Relaxed structures: Fm-3m Rb2SnCl6(100) on P3221 SiO2(01-11)

2 cells of Rb2SnCl6(100) on 3 of SiO2(01-11), with [010] along [10-1-1]; the film is strained by +3.2% and −3.5% in the plane and +0.3% along its normal. The learned potential PET-MAD placed the film on the substrate, for up to three pairs of terminations. DFT then relaxed up to 6 Å on each side of the interface, with the rest of the substrate held and the rest of the film rigid, and the same atoms of each slab alone.

The interface (48 Cl, 108 O, 16 Rb, 54 Si and 8 Sn atoms), relaxed in r2SCAN+rVV10:
234
Lattice="7.311 6.8404 0 -7.311 6.8404 0 0 0 53.76" pbc="T T F"
O -1.329 5.478 6.617
O 3.545 5.478 6.617
O 1.108 12.318 6.617
O -3.066 3.472 7.417
O 1.808 3.472 7.417
O -0.629 10.313 7.417
Si -2.143 4.816 7.732
Si 2.731 4.816 7.732
Si 0.294 11.656 7.732
O -0.113 1.616 7.882
O -2.55 8.456 7.882
O 2.324 8.456 7.882
Si 1.31 2.265 8.302
Si -1.127 9.106 8.302
Si 3.747 9.106 8.302
O -5.008 7.83 8.43
O -0.134 7.83 8.43
O 4.74 7.83 8.43
O -3.228 5.864 8.521
O 1.646 5.864 8.521
O -0.791 12.705 8.521
Si -3.504 7.403 8.587
Si 1.37 7.403 8.587
Si 6.244 7.403 8.587
O -1.294 4.306 9.089
O 3.58 4.306 9.089
O 1.143 11.146 9.089
O 1.1 2.708 9.863
O -1.337 9.549 9.863
O 3.537 9.549 9.863
O -0.722 0.84 10.533
O -3.159 7.68 10.533
O 1.715 7.68 10.533
Si -1.28 4.703 10.621
Si 3.594 4.703 10.621
Si 1.157 11.543 10.621
O -5.162 5.973 10.905
O -0.288 5.973 10.905
O 4.586 5.973 10.905
Si 0.173 2.236 11.055
Si -2.264 9.077 11.055
Si 2.61 9.077 11.055
O -2.695 5.136 11.256
O 2.179 5.136 11.256
O -0.258 11.976 11.256
O -0.857 3.386 11.484
Si -3.714 6.329 11.475
Si 1.16 6.329 11.475
Si 6.034 6.329 11.475
O -3.294 10.226 11.484
O 1.58 10.226 11.484
O 1.107 1.922 12.31
O -1.33 8.762 12.31
O 3.544 8.762 12.31
O -3.767 6.646 13.051
O 1.107 6.646 13.051
O 5.981 6.646 13.051
Si 1.132 2.183 13.906
Si -1.305 9.024 13.906
Si 3.569 9.024 13.906
O -0.762 5.115 14.054
O 4.112 5.115 14.054
O 1.675 11.955 14.054
O -2.782 3.445 14.226
O 2.092 3.444 14.226
O -0.345 10.285 14.226
Si -4.701 6.402 14.341
Si 0.173 6.402 14.341
Si 5.047 6.402 14.341
O -0.345 2.519 14.456
O -2.782 9.36 14.456
O 2.092 9.36 14.456
O -5.636 7.689 14.629
O -0.762 7.689 14.629
O 4.112 7.689 14.629
Si -1.305 3.78 14.777
Si 3.569 3.78 14.777
Si 1.132 10.621 14.777
O -3.767 6.158 15.632
O 1.107 6.158 15.632
O 5.981 6.158 15.632
O -1.33 4.042 16.372
O 3.544 4.042 16.372
O 1.107 10.882 16.372
Si -3.742 6.419 17.227
Si 1.132 6.419 17.227
Si 6.006 6.419 17.227
O 1.675 2.51 17.376
O -0.762 9.351 17.376
O 4.112 9.351 17.376
O -0.345 0.84 17.548
O -2.782 7.68 17.548
O 2.092 7.68 17.548
Si -2.264 3.797 17.663
Si 2.61 3.797 17.663
Si 0.173 10.638 17.663
O -5.219 6.755 17.778
O -0.345 6.755 17.778
O 4.529 6.755 17.778
O -3.199 5.085 17.95
O 1.675 5.085 17.95
O -0.762 11.925 17.95
Si 1.132 1.176 18.098
Si -1.305 8.016 18.098
Si 3.569 8.016 18.098
O -1.33 3.553 18.953
O 3.544 3.553 18.953
O 1.107 10.393 18.953
O 1.107 1.437 19.694
O -1.33 8.277 19.694
O 3.544 8.277 19.694
Si 3.575 3.87 20.538
O 6.472 6.758 20.538
Si -1.261 3.818 20.559
Si 1.139 10.646 20.557
O 1.778 6.705 20.733
O -3.27 6.768 20.677
O -0.268 5.061 20.828
O 4.579 5.068 20.785
Si 0.134 1.139 20.943
O -5.177 5.03 20.852
Si -2.214 7.925 20.984
Si 2.643 8.043 21.018
O 2.121 4.126 21.132
O -2.726 4.189 21.106
O -0.339 11.017 21.077
O 1.634 9.284 21.25
O -0.717 2.474 21.278
Si -1.278 12.299 21.398
Si -3.738 5.402 21.472
Si 1.161 5.417 21.497
O -3.169 9.329 21.474
O -6.249 7.494 22.157
O -1.215 7.58 22.163
O 3.603 7.938 22.3
O -3.742 5.704 23.03
O 6.012 5.796 22.958
O 1.12 5.711 23.052
Si -3.555 9.592 23.295
O 4.014 4.292 23.422
O 2.239 2.408 23.58
Si -6.059 7.95 23.7
Si -1.108 7.994 23.741
O -0.15 9.285 23.762
Si 3.671 8.08 23.922
O -0.729 4.252 24.093
O -2.618 8.544 24.051
O 1.658 11.129 24.075
O -0.161 1.624 24.24
Si 5.049 5.358 24.24
O 4.696 9.268 24.334
Si -4.526 5.451 24.48
Si 0.355 5.451 24.51
O 4.124 6.684 24.538
O 2.244 8.549 24.522
O -5.435 6.826 24.622
O -0.616 6.798 24.647
Si 1.138 9.727 24.608
Si -1.108 2.836 24.693
O -1.677 11.53 25.495
O -3.643 5.085 25.688
O 1.281 5.112 25.693
Cl 0.542 9.704 26.594
Cl -0.819 2.783 26.763
Rb 3.338 3.971 26.895
Rb 3.514 10.129 27.517
Cl -1.841 8.486 29.215
Cl 1.474 1.643 29.34
Cl 1.473 5.008 29.529
Cl -1.886 11.84 29.463
Cl -1.903 4.977 29.636
Cl 1.492 11.821 29.57
Cl 1.533 8.46 29.734
Sn -0.212 10.138 29.726
Sn -0.191 3.296 29.787
Cl 5.386 8.445 29.788
Rb 3.451 3.273 31.928
Cl -3.86 6.705 32.131
Rb -0.195 6.695 32.133
Cl 3.451 6.67 32.144
Rb 7.11 6.683 32.133
Cl -0.368 10.107 32.12
Rb 3.444 10.117 32.085
Cl -0.057 3.272 32.179
Cl -2.118 4.977 34.593
Cl 1.687 5.004 34.593
Cl 5.193 4.977 34.593
Sn -3.858 6.69 34.592
Sn 3.453 6.69 34.592
Cl -5.598 8.403 34.592
Cl -2.093 8.379 34.591
Cl 1.713 8.403 34.592
Cl 5.218 8.379 34.591
Cl 1.687 11.844 34.593
Cl -3.857 6.691 37.038
Cl 3.454 6.691 37.038
Rb 3.453 3.271 37.134
Rb -0.203 6.69 37.079
Rb 7.108 6.69 37.079
Rb 3.453 10.111 37.134
Cl -0.202 3.269 37.175
Cl -0.202 10.11 37.175
Cl 1.538 1.556 39.62
Sn -0.202 3.27 39.62
Cl -1.942 4.983 39.62
Cl 1.562 4.958 39.619
Cl -1.969 8.424 39.621
Cl 1.538 8.397 39.62
Cl 5.342 8.424 39.621
Sn -0.202 10.111 39.62
Cl -1.942 11.824 39.62
Cl 1.562 11.799 39.619
Cl -0.203 3.269 42.068
Rb 3.455 3.269 42.117
Rb -0.201 6.69 42.142
Rb 7.11 6.69 42.142
Cl -0.203 10.11 42.068
Rb 3.455 10.11 42.117
Cl -3.854 6.69 42.255
Cl 3.457 6.69 42.255
Cl -2.108 4.981 44.669
Cl 1.695 4.992 44.663
Cl 5.203 4.981 44.669
Sn -3.857 6.688 44.713
Sn 3.454 6.687 44.713
Cl -5.604 8.394 44.667
Cl -2.096 8.384 44.663
Cl 1.707 8.394 44.667
Cl 5.215 8.384 44.663
Cl 1.695 11.832 44.663
Rb -0.203 6.691 46.679
Rb 7.108 6.691 46.679
Cl -3.858 6.692 47.166
Cl 3.453 6.692 47.166

The strained slab of Fm-3m Rb2SnCl6(100) alone (48 Cl, 16 Rb and 8 Sn atoms), relaxed in r2SCAN+rVV10:
72
Lattice="7.311 6.8404 0 -7.311 6.8404 0 0 0 33.6" pbc="T T F"
Cl -0.259 3.286 6.738
Cl -0.145 10.127 6.747
Rb 3.446 3.301 7.21
Rb 3.439 10.112 7.248
Cl 1.538 1.525 9.171
Sn -0.212 3.229 9.191
Cl 1.546 4.929 9.245
Cl -1.96 8.378 9.171
Cl 5.339 8.373 9.246
Sn -0.202 10.069 9.198
Cl -1.947 11.777 9.237
Cl -1.96 4.934 9.303
Cl 1.546 8.363 9.252
Cl 1.556 11.766 9.316
Cl -0.167 3.202 11.648
Cl -0.254 10.042 11.658
Rb -0.205 6.642 11.793
Cl 3.45 6.649 11.84
Cl -3.862 6.661 11.84
Rb -3.86 10.067 11.755
Rb 3.452 10.068 11.774
Rb -0.207 13.482 11.792
Cl -2.121 4.94 14.289
Cl 5.19 4.94 14.289
Cl 1.683 4.967 14.29
Sn -3.861 6.654 14.289
Sn 3.45 6.654 14.289
Cl -2.097 8.342 14.287
Cl 5.214 8.342 14.287
Cl -5.601 8.367 14.288
Cl 1.71 8.367 14.288
Cl 1.683 11.807 14.29
Cl -3.861 6.654 16.734
Cl 3.45 6.654 16.734
Rb 3.449 3.234 16.83
Rb -0.207 6.654 16.775
Rb 7.105 6.653 16.775
Rb 3.449 10.074 16.83
Cl -0.206 3.232 16.871
Cl -0.206 10.073 16.871
Cl 1.534 1.52 19.317
Sn -0.206 3.233 19.316
Cl -1.946 4.947 19.316
Cl 1.559 4.922 19.315
Cl -1.972 8.387 19.317
Cl 1.534 8.36 19.317
Cl 5.339 8.387 19.317
Sn -0.206 10.074 19.316
Cl -1.946 11.787 19.316
Cl 1.559 11.762 19.315
Cl -0.206 3.233 21.764
Rb 3.452 3.232 21.813
Rb -0.205 6.653 21.838
Rb 7.106 6.653 21.838
Cl -0.206 10.073 21.764
Rb 3.452 10.073 21.813
Cl -3.858 6.653 21.951
Cl 3.453 6.653 21.951
Cl -2.112 4.944 24.365
Cl 5.199 4.944 24.365
Cl 1.691 4.955 24.359
Sn -3.86 6.651 24.409
Sn 3.451 6.651 24.409
Cl -2.099 8.347 24.359
Cl 5.212 8.347 24.359
Cl -5.608 8.357 24.363
Cl 1.703 8.357 24.363
Cl 1.691 11.796 24.359
Rb -0.206 6.654 26.375
Rb 7.105 6.654 26.375
Cl -3.862 6.655 26.862
Cl 3.449 6.655 26.862
